Relaxed structures from a DFT study of these cases:
- the etch reaction AlF3(s) + 2 NMe3(g) → AlF3(NMe3)2(g) of bulk AlF3 (R-3c)
- the vacancy left by removing a top Al atom (originally bonded to 5 F) and 3 F on α-AlF3(01-12) at its fivefold site
- the reaction Al* + 3 F* + 2 NMe3(g) → Al vacancy + AlF3(NMe3)2(g) at a top Al atom (originally bonded to 5 F) on α-AlF3(01-12) at its fivefold site
- a top Al atom (originally bonded to 5 F) carrying 1 NMe3 on α-AlF3(01-12) at its fivefold site
- a top Al atom (originally bonded to 5 F) carrying 2 NMe3 on α-AlF3(01-12) at its fivefold site
- the reaction Al(NMe3)* + NMe3(g) → Al(NMe3)2* at a top Al atom (originally bonded to 5 F) on α-AlF3(01-12) at its fivefold site
- the reaction Al(NMe3)2* + 3 F* → Al vacancy + AlF3(NMe3)2(g) at a top Al atom (originally bonded to 5 F) on α-AlF3(01-12) at its fivefold site
- the reaction Al* + 3 F* → Al vacancy + AlF3(g) at a top Al atom (originally bonded to 5 F) on α-AlF3(01-12) at its fivefold site

They can include metastable forms and reference structures, such as a clean host or a free molecule. Learned potentials proposed many of the starting structures, and made any amorphous part.

A slab (Al48C3F144H9N), relaxed in r2SCAN+rVV10 with the first 56 atoms held:
205
Lattice="13.872 0 0 0.5614 13.8607 0 0 0 30" pbc="T T F"
F 6.68 0.451 6
F 13.616 0.451 6.001
F 3.353 3.916 6
F 10.285 3.914 6.001
F 6.958 7.379 6.001
F 13.898 7.383 6
F 3.633 10.847 6
F 10.57 10.849 6
F 1.965 0.369 7.363
F 8.901 0.369 7.363
F 3.991 1.794 7.396
F 10.927 1.794 7.397
F 5.574 3.834 7.363
F 12.509 3.834 7.362
F 0.663 5.26 7.395
F 7.6 5.259 7.396
F 2.246 7.3 7.363
F 9.181 7.299 7.362
F 4.272 8.725 7.396
F 11.207 8.725 7.395
F 5.854 10.765 7.363
F 12.791 10.765 7.363
F 0.944 12.19 7.396
F 7.88 12.19 7.396
Al 0.153 0.141 7.579
Al 7.089 0.141 7.579
Al 3.762 3.606 7.579
Al 10.697 3.606 7.58
Al 0.434 7.072 7.579
Al 7.37 7.071 7.579
Al 4.042 10.536 7.579
Al 10.978 10.537 7.579
Al 3.605 0.18 7.966
Al 10.541 0.18 7.967
Al 0.277 3.646 7.966
Al 7.214 3.645 7.967
Al 3.886 7.111 7.966
Al 10.822 7.111 7.965
Al 0.559 10.576 7.966
Al 7.494 10.576 7.966
F 6.93 1.913 8.076
F 13.866 1.913 8.076
F 2.002 3.298 8.083
F 8.938 3.297 8.086
F 3.603 5.378 8.076
F 10.539 5.378 8.075
F 5.611 6.763 8.085
F 12.546 6.763 8.082
F 7.211 8.843 8.075
F 14.147 8.843 8.077
F 2.283 10.227 8.084
F 9.219 10.228 8.083
F 3.883 12.308 8.076
F 10.819 12.308 8.077
F 5.891 13.693 8.084
F 12.827 13.693 8.084
F 4.145 3.336 9.413
F 0.816 6.803 9.418
F 7.747 6.805 9.422
F 4.42 10.269 9.423
F 11.361 10.265 9.413
F 1.095 13.732 9.424
F 8.03 13.733 9.42
F 11.044 3.369 9.488
F 3.288 0.604 9.614
F 10.229 0.601 9.616
F 6.935 4.078 9.619
F 13.841 4.07 9.612
F 3.565 7.541 9.612
F 10.503 7.51 9.617
F 7.174 11.003 9.612
F 14.118 11.004 9.615
F 5.457 0.597 10.867
F 12.398 0.592 10.878
F 0.689 2.009 10.88
F 7.61 2.017 10.877
F 2.133 4.063 10.868
F 4.273 5.486 10.865
F 5.73 7.533 10.865
F 12.671 7.523 10.858
F 0.947 8.948 10.874
F 7.878 8.951 10.874
F 2.41 10.994 10.879
F 9.343 10.994 10.863
F 4.556 12.412 10.879
F 11.496 12.408 10.874
F 9.084 4.075 11.003
F 11.209 5.468 10.976
Al 0.275 0.277 11.141
Al 7.212 0.279 11.133
Al 3.884 3.743 11.123
Al 0.548 7.206 11.13
Al 7.482 7.21 11.134
Al 4.162 10.673 11.139
Al 11.097 10.669 11.123
Al 3.744 0.281 11.345
Al 10.682 0.275 11.349
Al 0.421 3.741 11.341
Al 10.833 3.73 11.286
Al 4.02 7.213 11.343
Al 10.955 7.205 11.347
Al 0.696 10.675 11.348
Al 7.631 10.678 11.345
Al 7.358 3.748 11.354
F 3.497 2.045 11.61
F 10.426 2.013 11.648
F 5.598 3.421 11.587
F 12.57 3.383 11.615
F 7.088 5.515 11.616
F 14.043 5.507 11.608
F 2.266 6.891 11.61
F 9.195 6.9 11.617
F 3.773 8.976 11.616
F 10.707 8.974 11.591
F 12.815 10.35 11.607
F 5.877 10.354 11.613
F 7.381 12.439 11.611
F 14.322 12.438 11.62
F 2.553 13.814 11.617
F 9.487 13.803 11.61
F 6.886 0.74 12.866
F 13.833 0.744 12.885
F 3.582 4.217 12.851
F 7.152 7.69 12.863
F 14.108 7.688 12.862
F 3.858 11.139 12.878
F 10.781 11.13 12.851
F 4.136 0.002 13.064
F 0.802 3.467 13.066
F 7.699 3.457 13.068
F 10.669 4.073 13.065
F 4.408 6.939 13.064
F 11.368 6.974 13.054
F 1.092 10.404 13.068
F 8.017 10.405 13.066
F 11.652 13.858 13.071
F 0.952 5.618 14.341
F 2.121 0.627 14.413
F 9.045 0.645 14.36
F 4.315 2.137 14.386
F 5.73 4.128 14.369
F 7.87 5.631 14.409
F 2.397 7.571 14.418
F 9.318 7.622 14.368
F 4.541 9.075 14.419
F 11.513 9.07 14.358
F 6.009 11.031 14.439
F 12.949 11.025 14.407
F 1.213 12.541 14.421
F 8.166 12.538 14.408
Al 0.371 0.419 14.531
Al 7.308 0.416 14.509
Al 4.008 3.876 14.488
Al 0.653 7.348 14.502
Al 7.582 7.363 14.502
Al 4.265 10.813 14.526
Al 11.204 10.787 14.488
F 11.211 2.085 14.589
F 12.722 4.104 14.607
Al 3.891 0.4 14.897
Al 10.793 0.353 14.893
Al 10.972 3.84 14.93
Al 0.618 3.877 14.887
Al 7.473 3.868 14.874
Al 4.159 7.321 14.906
Al 11.085 7.348 14.855
Al 0.835 10.791 14.907
Al 7.782 10.793 14.909
F 2.397 3.504 15.023
F 9.217 3.544 15.048
F 5.686 0.07 15.091
F 12.62 0.087 15.141
F 7.159 2.053 15.134
F 3.851 5.515 15.116
F 10.714 5.608 15.055
F 5.958 7.026 15.089
F 12.902 7.016 15.094
F 0.528 8.989 15.124
F 7.447 8.998 15.137
F 2.636 10.493 15.1
F 9.581 10.454 15.073
F 11.064 12.42 15.071
F 4.136 12.46 15.133
F 0.286 2.066 15.155
F 10.798 7.816 16.436
F 10.358 0.559 16.5
F 3.604 0.84 16.476
F 7.133 4.291 16.457
F 0.587 4.375 16.49
F 3.871 7.726 16.494
F 0.54 11.199 16.494
F 7.524 11.218 16.496
N 11.178 3.729 17.012
H 11.88 1.727 17.139
H 12.562 5.337 17.118
H 13.156 2.992 17.2
H 9.528 2.44 17.356
H 9.138 4.176 17.43
H 10.867 5.794 17.433
C 12.156 2.709 17.499
C 11.627 5.035 17.581
C 9.876 3.419 17.673
H 12.116 2.697 18.591
H 11.796 4.904 18.652
H 10.035 3.407 18.754

A slab (Al48C3F144H9N), relaxed in r2SCAN+rVV10 with the first 56 atoms held:
205
Lattice="13.872 0 0 0.5614 13.8607 0 0 0 30" pbc="T T F"
F 6.68 0.451 6
F 13.616 0.451 6.001
F 3.353 3.916 6
F 10.285 3.914 6.001
F 6.958 7.379 6.001
F 13.898 7.383 6
F 3.633 10.847 6
F 10.57 10.849 6
F 1.965 0.369 7.363
F 8.901 0.369 7.363
F 3.991 1.794 7.396
F 10.927 1.794 7.397
F 5.574 3.834 7.363
F 12.509 3.834 7.362
F 0.663 5.26 7.395
F 7.6 5.259 7.396
F 2.246 7.3 7.363
F 9.181 7.299 7.362
F 4.272 8.725 7.396
F 11.207 8.725 7.395
F 5.854 10.765 7.363
F 12.791 10.765 7.363
F 0.944 12.19 7.396
F 7.88 12.19 7.396
Al 0.153 0.141 7.579
Al 7.089 0.141 7.579
Al 3.762 3.606 7.579
Al 10.697 3.606 7.58
Al 0.434 7.072 7.579
Al 7.37 7.071 7.579
Al 4.042 10.536 7.579
Al 10.978 10.537 7.579
Al 3.605 0.18 7.966
Al 10.541 0.18 7.967
Al 0.277 3.646 7.966
Al 7.214 3.645 7.967
Al 3.886 7.111 7.966
Al 10.822 7.111 7.965
Al 0.559 10.576 7.966
Al 7.494 10.576 7.966
F 6.93 1.913 8.076
F 13.866 1.913 8.076
F 2.002 3.298 8.083
F 8.938 3.297 8.086
F 3.603 5.378 8.076
F 10.539 5.378 8.075
F 5.611 6.763 8.085
F 12.546 6.763 8.082
F 7.211 8.843 8.075
F 14.147 8.843 8.077
F 2.283 10.227 8.084
F 9.219 10.228 8.083
F 3.883 12.308 8.076
F 10.819 12.308 8.077
F 5.891 13.693 8.084
F 12.827 13.693 8.084
F 4.144 3.336 9.413
F 0.816 6.803 9.418
F 7.747 6.805 9.421
F 4.42 10.269 9.423
F 11.361 10.265 9.414
F 1.094 13.732 9.424
F 8.03 13.732 9.42
F 11.044 3.369 9.488
F 3.288 0.604 9.614
F 10.229 0.601 9.616
F 6.935 4.078 9.619
F 13.842 4.069 9.613
F 3.565 7.541 9.612
F 10.504 7.51 9.617
F 7.175 11.002 9.612
F 14.118 11.004 9.615
F 5.456 0.596 10.868
F 12.398 0.592 10.878
F 0.689 2.008 10.881
F 7.61 2.016 10.877
F 2.133 4.062 10.868
F 4.273 5.486 10.865
F 5.73 7.533 10.865
F 12.671 7.523 10.858
F 0.947 8.948 10.874
F 7.878 8.95 10.874
F 2.41 10.994 10.879
F 9.343 10.993 10.863
F 4.555 12.412 10.879
F 11.496 12.408 10.873
F 9.084 4.075 11.002
F 11.209 5.468 10.975
Al 0.275 0.277 11.142
Al 7.212 0.278 11.133
Al 3.884 3.743 11.124
Al 0.548 7.206 11.13
Al 7.482 7.21 11.135
Al 4.162 10.673 11.139
Al 11.096 10.669 11.123
Al 3.744 0.281 11.346
Al 10.682 0.275 11.349
Al 0.421 3.741 11.342
Al 10.832 3.73 11.286
Al 4.02 7.212 11.344
Al 10.955 7.205 11.348
Al 0.696 10.675 11.348
Al 7.631 10.678 11.345
Al 7.358 3.748 11.355
F 3.497 2.044 11.61
F 10.426 2.013 11.647
F 5.598 3.421 11.586
F 12.569 3.383 11.615
F 7.088 5.515 11.616
F 14.043 5.507 11.608
F 2.266 6.891 11.61
F 9.195 6.9 11.617
F 3.773 8.976 11.616
F 10.707 8.974 11.591
F 5.877 10.353 11.612
F 12.814 10.35 11.608
F 7.381 12.439 11.61
F 14.322 12.438 11.62
F 2.553 13.814 11.617
F 9.487 13.802 11.609
F 6.884 0.739 12.865
F 13.832 0.743 12.886
F 3.581 4.217 12.851
F 7.153 7.691 12.863
F 14.109 7.687 12.862
F 3.859 11.139 12.878
F 10.782 11.129 12.852
F 4.136 0.004 13.064
F 0.802 3.467 13.066
F 7.699 3.457 13.068
F 10.668 4.073 13.065
F 4.408 6.939 13.065
F 11.369 6.973 13.054
F 1.091 10.403 13.069
F 8.017 10.405 13.067
F 11.652 13.858 13.071
F 0.951 5.618 14.341
F 2.12 0.625 14.411
F 9.044 0.645 14.354
F 4.314 2.138 14.389
F 5.73 4.128 14.366
F 7.871 5.631 14.407
F 2.397 7.57 14.421
F 9.318 7.622 14.367
F 4.542 9.075 14.417
F 11.513 9.07 14.357
F 6.01 11.031 14.437
F 12.949 11.024 14.412
F 1.21 12.541 14.421
F 8.165 12.538 14.411
Al 0.37 0.418 14.533
Al 7.307 0.416 14.509
Al 4.008 3.877 14.489
Al 0.653 7.347 14.504
Al 7.583 7.362 14.503
Al 4.266 10.813 14.526
Al 11.204 10.787 14.49
F 11.21 2.085 14.588
F 12.722 4.104 14.606
Al 3.889 0.4 14.899
Al 10.791 0.354 14.893
Al 10.971 3.84 14.931
Al 0.617 3.877 14.888
Al 7.472 3.869 14.874
Al 4.16 7.322 14.907
Al 11.085 7.348 14.856
Al 0.836 10.79 14.909
Al 7.782 10.793 14.91
F 2.396 3.505 15.023
F 9.216 3.545 15.048
F 5.685 0.072 15.092
F 12.617 0.087 15.142
F 7.16 2.053 15.133
F 3.851 5.516 15.117
F 10.715 5.608 15.055
F 5.958 7.026 15.088
F 12.902 7.016 15.095
F 0.527 8.989 15.125
F 7.447 8.998 15.137
F 2.636 10.492 15.099
F 9.58 10.454 15.074
F 11.063 12.42 15.071
F 4.136 12.46 15.132
F 0.285 2.065 15.155
F 10.797 7.818 16.436
F 10.347 0.561 16.498
F 3.596 0.837 16.477
F 7.128 4.29 16.456
F 0.586 4.372 16.491
F 3.875 7.731 16.494
F 0.545 11.199 16.496
F 7.523 11.216 16.498
N 11.175 3.729 17.013
H 11.871 1.725 17.146
H 12.56 5.336 17.121
H 13.152 2.986 17.197
H 9.522 2.442 17.353
H 9.136 4.18 17.431
H 10.866 5.794 17.435
C 12.151 2.708 17.501
C 11.625 5.035 17.583
C 9.872 3.42 17.673
H 12.116 2.701 18.593
H 11.794 4.903 18.654
H 10.031 3.406 18.754

A slab (Al48C6F144H18N2), relaxed in r2SCAN+rVV10 with the first 56 atoms held:
218
Lattice="13.872 0 0 0.5614 13.8607 0 0 0 30" pbc="T T F"
F 6.68 0.451 6
F 13.616 0.451 6.001
F 3.353 3.916 6
F 10.285 3.914 6.001
F 6.958 7.379 6.001
F 13.898 7.383 6
F 3.633 10.847 6
F 10.57 10.849 6
F 1.965 0.369 7.363
F 8.901 0.369 7.363
F 3.991 1.794 7.396
F 10.927 1.794 7.397
F 5.574 3.834 7.363
F 12.509 3.834 7.362
F 0.663 5.26 7.395
F 7.6 5.259 7.396
F 2.246 7.3 7.363
F 9.181 7.299 7.362
F 4.272 8.725 7.396
F 11.207 8.725 7.395
F 5.854 10.765 7.363
F 12.791 10.765 7.363
F 0.944 12.19 7.396
F 7.88 12.19 7.396
Al 0.153 0.141 7.579
Al 7.089 0.141 7.579
Al 3.762 3.606 7.579
Al 10.697 3.606 7.58
Al 0.434 7.072 7.579
Al 7.37 7.071 7.579
Al 4.042 10.536 7.579
Al 10.978 10.537 7.579
Al 3.605 0.18 7.966
Al 10.541 0.18 7.967
Al 0.277 3.646 7.966
Al 7.214 3.645 7.967
Al 3.886 7.111 7.966
Al 10.822 7.111 7.965
Al 0.559 10.576 7.966
Al 7.494 10.576 7.966
F 6.93 1.913 8.076
F 13.866 1.913 8.076
F 2.002 3.298 8.083
F 8.938 3.297 8.086
F 3.603 5.378 8.076
F 10.539 5.378 8.075
F 5.611 6.763 8.085
F 12.546 6.763 8.082
F 7.211 8.843 8.075
F 14.147 8.843 8.077
F 2.283 10.227 8.084
F 9.219 10.228 8.083
F 3.883 12.308 8.076
F 10.819 12.308 8.077
F 5.891 13.693 8.084
F 12.827 13.693 8.084
F 11.108 3.333 9.384
F 4.129 3.371 9.447
F 7.752 6.822 9.425
F 11.34 10.246 9.428
F 4.413 10.278 9.42
F 1.09 13.742 9.413
F 8.026 13.767 9.429
F 0.772 6.837 9.473
F 3.278 0.622 9.602
F 10.21 0.638 9.594
F 7 4.025 9.643
F 13.794 4.064 9.613
F 3.585 7.522 9.617
F 10.532 7.464 9.638
F 7.179 10.95 9.619
F 14.1 10.983 9.618
F 5.454 0.619 10.847
F 12.378 0.623 10.819
F 11.485 12.4 10.819
F 0.638 2.031 10.865
F 2.113 4.069 10.887
F 4.291 5.485 10.941
F 5.739 7.554 10.882
F 2.385 11.013 10.87
F 9.333 10.969 10.89
F 4.547 12.427 10.854
F 7.648 2.019 11.029
F 9.144 4.067 11.025
F 12.646 7.492 10.965
F 7.877 8.934 10.958
F 0.914 8.96 10.959
Al 0.258 0.288 11.129
Al 10.861 3.656 11.059
F 11.176 5.406 11.121
Al 7.468 7.201 11.149
Al 4.14 10.692 11.136
Al 11.082 10.676 11.144
Al 7.194 0.258 11.17
Al 3.875 3.757 11.2
Al 3.739 0.297 11.328
Al 10.67 0.26 11.297
Al 0.409 3.753 11.333
Al 0.553 7.213 11.253
Al 7.371 3.748 11.421
Al 4.017 7.23 11.367
Al 10.938 7.21 11.381
Al 0.676 10.697 11.368
Al 7.611 10.667 11.373
F 10.415 2.044 11.586
F 3.474 2.051 11.602
F 5.617 3.384 11.593
F 7.094 5.505 11.565
F 14.013 5.483 11.617
F 2.28 6.872 11.608
F 9.192 6.879 11.607
F 3.744 8.999 11.591
F 10.697 8.972 11.641
F 5.856 10.351 11.624
F 12.785 10.372 11.632
F 7.355 12.408 11.553
F 14.276 12.467 11.584
F 2.534 13.831 11.587
F 9.494 13.773 11.56
F 12.5 3.421 11.662
F 6.853 0.544 12.882
F 13.795 0.763 12.862
F 3.486 4.182 12.938
F 7.196 7.548 12.933
F 3.83 11.2 12.859
F 10.757 11.182 12.888
F 4.128 0.031 13.033
F 14.154 7.615 12.977
F 11.674 13.822 12.969
F 0.735 3.407 13.063
F 4.459 7.026 13.059
F 11.254 6.961 13.124
F 8.004 10.449 13.107
F 1.043 10.544 13.092
F 7.927 3.731 13.155
F 5.735 4.522 13.782
F 9.011 0.83 14.105
F 11.227 2.276 14.051
F 1.057 5.571 14.181
F 2.096 0.653 14.293
F 4.233 2.239 14.334
F 2.432 7.742 14.283
F 9.306 7.497 14.406
F 4.555 9.189 14.356
F 5.983 11.122 14.444
Al 0.336 0.508 14.525
Al 4.223 10.902 14.518
F 12.866 11.199 14.474
F 1.113 12.634 14.537
F 8.159 12.59 14.479
Al 7.299 0.481 14.619
Al 10.767 0.739 14.626
F 6.766 2.192 14.558
Al 4.162 4.018 14.609
Al 7.555 7.373 14.612
F 11.38 9.257 14.616
Al 11.139 11.086 14.569
Al 3.851 0.49 14.838
Al 0.794 3.923 14.791
Al 7.061 3.893 14.833
Al 0.738 7.315 14.78
Al 11.13 7.533 14.839
Al 4.091 7.476 14.888
Al 7.728 10.891 14.95
F 7.758 5.598 14.987
F 12.795 7.04 14.98
F 0.412 9.093 15.033
Al 0.784 10.83 14.952
F 5.601 0.118 15.091
F 12.537 0.35 15.123
F 3.848 5.691 15.087
F 5.919 7.159 15.139
F 7.537 9.044 15.149
F 2.6 10.567 15.103
F 4.08 12.54 15.117
F 11.002 12.763 15.103
F 0.428 2.133 15.178
F 9.557 10.683 15.194
F 2.47 3.692 15.279
F 13.389 4.341 15.747
F 5.5 3.883 15.911
H 11.112 3.474 16.034
F 8.16 3.329 16.147
F 10.227 1.336 16.204
F 7.833 0.753 16.299
F 3.489 0.929 16.417
H 9.957 4.769 16.441
F 1.101 6.889 16.351
F 10.679 7.171 16.393
F 3.91 7.954 16.473
F 0.489 11.217 16.547
F 7.405 11.205 16.555
C 10.748 4.128 16.818
H 5.659 1.876 17.107
H 11.567 4.754 17.168
Al 8.836 1.895 17.358
H 11.783 1.901 17.843
H 6.577 4.175 17.862
H 6.231 0.43 17.964
N 10.221 3.329 17.961
C 5.955 1.475 18.069
F 9.314 0.723 18.466
H 8.982 4.936 18.534
N 7.103 2.255 18.62
C 11.377 2.603 18.565
H 5.105 1.56 18.75
H 12.144 3.332 18.835
C 6.614 3.647 18.808
C 9.766 4.317 18.963
H 5.605 3.623 19.228
H 10.602 4.965 19.239
H 11.044 2.054 19.441
H 7.257 4.177 19.502
H 7.554 0.639 19.908
H 9.405 3.811 19.856
C 7.354 1.703 19.979
H 8.218 2.185 20.43
H 6.472 1.882 20.602

A slab (Al48C6F144H18N2), relaxed in r2SCAN+rVV10 with the first 56 atoms held:
218
Lattice="13.872 0 0 0.5614 13.8607 0 0 0 30" pbc="T T F"
F 6.68 0.451 6
F 13.616 0.451 6.001
F 3.353 3.916 6
F 10.285 3.914 6.001
F 6.958 7.379 6.001
F 13.898 7.383 6
F 3.633 10.847 6
F 10.57 10.849 6
F 1.965 0.369 7.363
F 8.901 0.369 7.363
F 3.991 1.794 7.396
F 10.927 1.794 7.397
F 5.574 3.834 7.363
F 12.509 3.834 7.362
F 0.663 5.26 7.395
F 7.6 5.259 7.396
F 2.246 7.3 7.363
F 9.181 7.299 7.362
F 4.272 8.725 7.396
F 11.207 8.725 7.395
F 5.854 10.765 7.363
F 12.791 10.765 7.363
F 0.944 12.19 7.396
F 7.88 12.19 7.396
Al 0.153 0.141 7.579
Al 7.089 0.141 7.579
Al 3.762 3.606 7.579
Al 10.697 3.606 7.58
Al 0.434 7.072 7.579
Al 7.37 7.071 7.579
Al 4.042 10.536 7.579
Al 10.978 10.537 7.579
Al 3.605 0.18 7.966
Al 10.541 0.18 7.967
Al 0.277 3.646 7.966
Al 7.214 3.645 7.967
Al 3.886 7.111 7.966
Al 10.822 7.111 7.965
Al 0.559 10.576 7.966
Al 7.494 10.576 7.966
F 6.93 1.913 8.076
F 13.866 1.913 8.076
F 2.002 3.298 8.083
F 8.938 3.297 8.086
F 3.603 5.378 8.076
F 10.539 5.378 8.075
F 5.611 6.763 8.085
F 12.546 6.763 8.082
F 7.211 8.843 8.075
F 14.147 8.843 8.077
F 2.283 10.227 8.084
F 9.219 10.228 8.083
F 3.883 12.308 8.076
F 10.819 12.308 8.077
F 5.891 13.693 8.084
F 12.827 13.693 8.084
F 11.108 3.319 9.382
F 4.122 3.371 9.447
F 7.754 6.819 9.418
F 11.343 10.244 9.427
F 4.419 10.279 9.418
F 1.093 13.74 9.417
F 8.032 13.761 9.428
F 0.769 6.832 9.472
F 3.285 0.617 9.606
F 10.226 0.636 9.603
F 6.993 4.048 9.635
F 13.792 4.058 9.615
F 3.574 7.523 9.615
F 10.528 7.467 9.634
F 7.181 10.977 9.615
F 14.101 10.986 9.616
F 12.387 0.615 10.837
F 11.485 12.392 10.841
F 5.462 0.618 10.858
F 0.637 2.026 10.869
F 2.109 4.064 10.891
F 4.285 5.484 10.942
F 5.731 7.555 10.855
F 7.879 8.948 10.912
F 0.916 8.952 10.944
F 2.391 11.013 10.86
F 9.342 10.972 10.891
F 4.556 12.429 10.856
F 7.65 2.026 10.974
F 9.143 4.062 11.01
F 12.643 7.482 10.969
Al 0.269 0.281 11.136
Al 10.857 3.652 11.053
F 11.171 5.402 11.093
Al 7.462 7.216 11.135
Al 4.145 10.694 11.133
Al 11.089 10.662 11.144
Al 7.207 0.272 11.165
Al 3.871 3.756 11.205
Al 3.748 0.296 11.337
Al 10.681 0.258 11.312
Al 0.407 3.748 11.338
Al 0.552 7.209 11.253
Al 7.362 3.753 11.404
Al 4.015 7.231 11.361
Al 10.931 7.196 11.371
Al 0.685 10.687 11.36
Al 7.615 10.676 11.362
F 3.474 2.046 11.606
F 10.433 2.044 11.626
F 5.612 3.381 11.573
F 7.096 5.519 11.574
F 14.013 5.479 11.62
F 2.279 6.872 11.609
F 9.183 6.886 11.604
F 3.747 9.003 11.588
F 10.704 8.956 11.641
F 5.861 10.359 11.62
F 12.794 10.36 11.624
F 7.371 12.423 11.572
F 14.288 12.458 11.592
F 2.544 13.827 11.599
F 9.505 13.787 11.573
F 12.494 3.424 11.668
F 6.897 0.613 12.879
F 13.823 0.759 12.873
F 3.482 4.168 12.944
F 7.175 7.643 12.891
F 10.766 11.109 12.899
F 3.829 11.213 12.854
F 4.142 0.033 13.047
F 4.465 7.033 13.049
F 14.154 7.615 12.977
F 11.697 13.798 12.983
F 0.725 3.398 13.067
F 7.896 3.676 13.113
F 11.232 6.906 13.115
F 8.006 10.44 13.092
F 1.069 10.503 13.076
F 5.725 4.505 13.766
F 9.072 0.809 14.169
F 11.255 2.199 14.223
F 1.036 5.56 14.188
F 4.253 2.233 14.346
F 2.432 7.733 14.277
F 4.559 9.201 14.341
F 2.132 0.647 14.372
F 9.301 7.677 14.383
F 5.992 11.145 14.423
F 12.884 11.119 14.426
F 8.195 12.599 14.418
Al 0.372 0.478 14.53
Al 4.232 10.911 14.509
F 1.158 12.602 14.467
Al 7.346 0.496 14.605
Al 4.167 4.018 14.623
Al 7.545 7.444 14.564
Al 11.159 10.982 14.574
Al 10.825 0.626 14.673
F 6.819 2.189 14.668
Al 0.767 3.911 14.796
Al 7.08 3.944 14.814
F 7.765 5.699 14.773
Al 0.74 7.305 14.783
Al 11.101 7.424 14.826
F 11.386 9.18 14.764
Al 3.905 0.493 14.864
Al 4.095 7.48 14.88
Al 0.802 10.817 14.926
Al 7.734 10.915 14.92
F 12.798 7.056 14.983
F 5.66 0.1 15.088
F 12.594 0.242 15.145
F 3.838 5.699 15.073
F 5.915 7.191 15.124
F 0.445 9.084 15.055
F 2.616 10.571 15.107
F 4.111 12.542 15.139
F 11.04 12.658 15.092
F 0.415 2.11 15.182
F 7.477 9.098 15.166
F 9.547 10.646 15.175
F 2.453 3.685 15.275
F 13.326 4.313 15.715
F 5.482 3.915 15.914
F 8.215 3.604 16.032
F 10.593 6.684 16.219
F 7.913 0.638 16.328
H 10.483 3.639 16.325
F 10.335 0.963 16.362
F 1.099 6.868 16.353
F 3.628 0.92 16.465
F 3.902 7.974 16.46
F 0.484 11.257 16.507
F 7.437 11.303 16.523
H 11.775 2.634 17.008
C 11.019 3.377 17.23
H 5.993 2.038 17.343
Al 9.037 1.164 17.627
H 11.502 4.267 17.636
H 6.828 13.595 17.608
H 8.74 4.448 17.883
N 10.058 2.844 18.26
C 6.284 2.208 18.375
H 6.688 3.213 18.473
C 7.223 13.708 18.61
F 10.201 13.785 18.571
C 9.282 4.028 18.724
N 7.297 1.198 18.775
H 7.961 12.933 18.8
H 5.394 2.106 19.002
H 11.489 1.517 19.089
H 9.98 4.773 19.112
H 6.4 13.627 19.324
C 10.894 2.37 19.403
H 8.594 3.753 19.516
H 11.55 3.185 19.717
C 7.584 1.324 20.224
H 10.26 2.069 20.234
H 8.303 0.56 20.509
H 7.978 2.308 20.459
H 6.658 1.185 20.789
